Relaxed structures: P63/mmc Tm(10-10) on Fm-3m CaS(100)

5 cells of Tm(10-10) on 6 of CaS(100), with [2-423] along [01-3]; the film is strained by +1.3% and −1.8% in the plane and +0.1% along its normal. The learned potential PET-MAD placed the film on the substrate, for up to three pairs of terminations. DFT then relaxed up to 6 Å on each side of the interface, with the rest of the substrate held and the rest of the film rigid, and the same atoms of each slab alone.

The interface (Ca42S42Tm40), relaxed in r2SCAN+rVV10:
124
Lattice="4.0193 8.0386 0 -8.0386 8.0386 0 0 0 44.8" pbc="T T F"
S -2.006 2.008 7.223
S -6.026 6.027 7.223
S -2.006 6.027 7.223
S 2.013 6.027 7.223
S -6.026 10.046 7.223
S -2.006 10.046 7.223
Ca -4.016 4.017 7.304
Ca 0.003 4.017 7.304
Ca -8.035 8.036 7.304
Ca -4.016 8.036 7.304
Ca 0.003 8.036 7.304
Ca -4.016 12.055 7.304
S 0 -0.001 10.098
Ca -2.007 2.009 10.063
S -4.019 4.019 10.098
S 0 4.019 10.098
Ca -6.027 6.028 10.063
Ca -2.007 6.028 10.063
Ca 2.012 6.028 10.063
S -4.019 8.038 10.098
S 0 8.038 10.098
Ca -6.027 10.047 10.063
Ca -2.007 10.047 10.063
S -4.019 12.057 10.098
Ca 0 0 12.921
S -2.01 2.01 12.921
Ca -4.019 4.019 12.921
Ca 0 4.019 12.921
S -6.029 6.029 12.921
S -2.01 6.029 12.921
S 2.01 6.029 12.921
Ca -4.019 8.039 12.921
Ca 0 8.039 12.921
S -6.029 10.048 12.921
S -2.01 10.048 12.921
Ca -4.019 12.058 12.921
S 0 0 15.763
Ca -2.01 2.01 15.763
S -4.019 4.019 15.763
S 0 4.019 15.763
Ca -6.029 6.029 15.763
Ca -2.01 6.029 15.763
Ca 2.01 6.029 15.763
S -4.019 8.039 15.763
S 0 8.039 15.763
Ca -6.029 10.048 15.763
Ca -2.01 10.048 15.763
S -4.019 12.058 15.763
Ca 0 0 18.605
S -2.01 2.01 18.605
Ca -4.019 4.019 18.605
Ca 0 4.019 18.605
S -6.029 6.029 18.605
S -2.01 6.029 18.605
S 2.01 6.029 18.605
Ca -4.019 8.039 18.605
Ca 0 8.039 18.605
S -6.029 10.048 18.605
S -2.01 10.048 18.605
Ca -4.019 12.058 18.605
Ca -1.959 1.984 21.432
Ca -5.974 6.013 21.436
Ca -2.025 6.031 21.438
Ca 1.965 6.051 21.444
S -0.021 8.092 21.384
S 0.046 11.998 21.433
S -4.046 12.084 21.428
S -0.017 4.002 21.518
S -8.007 8.028 21.463
S -4.032 8.066 21.49
Ca -6.039 10.061 21.497
Ca -2.05 10.072 21.467
Ca -0.142 8.106 24.091
Ca -3.864 3.884 24.217
S -2.043 6.055 24.221
S 1.893 6.191 24.23
Ca -4.075 12.221 24.167
S -1.883 13.919 24.23
Ca -3.907 15.89 24.26
Ca -4.059 8.072 24.414
S -2.067 10.14 24.414
Ca 0.004 4.11 24.468
S -6.048 10.121 24.536
S 2.114 9.824 24.809
Tm 1.377 7.575 26.849
Tm -1.535 13.074 26.88
Tm -2.121 6.195 26.951
Tm 0.211 1.537 27.09
Tm -4.788 10.927 27.091
Tm -1.747 9.576 27.363
Tm -2.675 2.99 27.742
Tm -4.15 14.315 28.142
Tm 0.617 4.588 28.195
Tm -4.896 7.932 28.156
Tm -0.57 7.188 29.833
Tm -3.765 5.403 29.914
Tm 2.599 8.737 29.914
Tm -2.948 11.799 29.863
Tm -6.219 10.26 30.047
Tm -0.176 10.302 30.918
Tm -1.009 3.895 30.954
Tm 2.239 5.478 30.978
Tm -6.574 7.023 30.977
Tm -3.356 8.655 30.96
Tm 0.232 1.442 32.99
Tm -2.179 6.265 32.99
Tm 1.036 7.873 32.99
Tm -4.591 11.088 32.99
Tm -1.375 12.696 32.99
Tm -2.581 3.051 34.089
Tm 0.634 4.659 34.089
Tm -4.993 7.874 34.089
Tm -1.777 9.482 34.089
Tm -4.189 14.305 34.089
Tm -3.791 5.456 36.068
Tm -0.576 7.064 36.068
Tm 2.64 8.671 36.068
Tm -6.203 10.279 36.068
Tm -2.987 11.887 36.068
Tm -0.978 3.85 37.219
Tm 2.238 5.458 37.219
Tm -6.605 7.066 37.219
Tm -3.389 8.673 37.219
Tm -0.174 10.281 37.219

The strained slab of P63/mmc Tm(10-10) alone (Tm40), relaxed in r2SCAN+rVV10:
40
Lattice="4.0193 8.0386 0 -8.0386 8.0386 0 0 0 24" pbc="T T F"
Tm 0.232 1.451 7.032
Tm -2.179 6.273 7.032
Tm 1.036 7.881 7.032
Tm -4.591 11.097 7.033
Tm -1.376 12.704 7.032
Tm -2.582 3.058 8.124
Tm 0.634 4.665 8.124
Tm -4.993 7.881 8.123
Tm -1.778 9.489 8.124
Tm -4.189 14.312 8.124
Tm -3.787 5.47 9.972
Tm -0.571 7.078 9.972
Tm 2.644 8.685 9.973
Tm -6.199 10.293 9.972
Tm -2.983 11.901 9.972
Tm -0.974 3.862 11.033
Tm 2.242 5.47 11.033
Tm -6.6 7.077 11.033
Tm -3.385 8.685 11.033
Tm -0.17 10.293 11.033
Tm 0.233 1.451 13.092
Tm -2.179 6.274 13.092
Tm 1.037 7.882 13.092
Tm -4.59 11.097 13.092
Tm -1.375 12.705 13.092
Tm -2.58 3.06 14.192
Tm 0.635 4.668 14.192
Tm -4.992 7.883 14.192
Tm -1.776 9.491 14.192
Tm -4.188 14.314 14.192
Tm -3.79 5.465 16.171
Tm -0.575 7.072 16.171
Tm 2.64 8.68 16.171
Tm -6.202 10.288 16.171
Tm -2.987 11.896 16.171
Tm -0.977 3.859 17.322
Tm 2.238 5.467 17.322
Tm -6.604 7.074 17.322
Tm -3.389 8.682 17.322
Tm -0.173 10.29 17.322
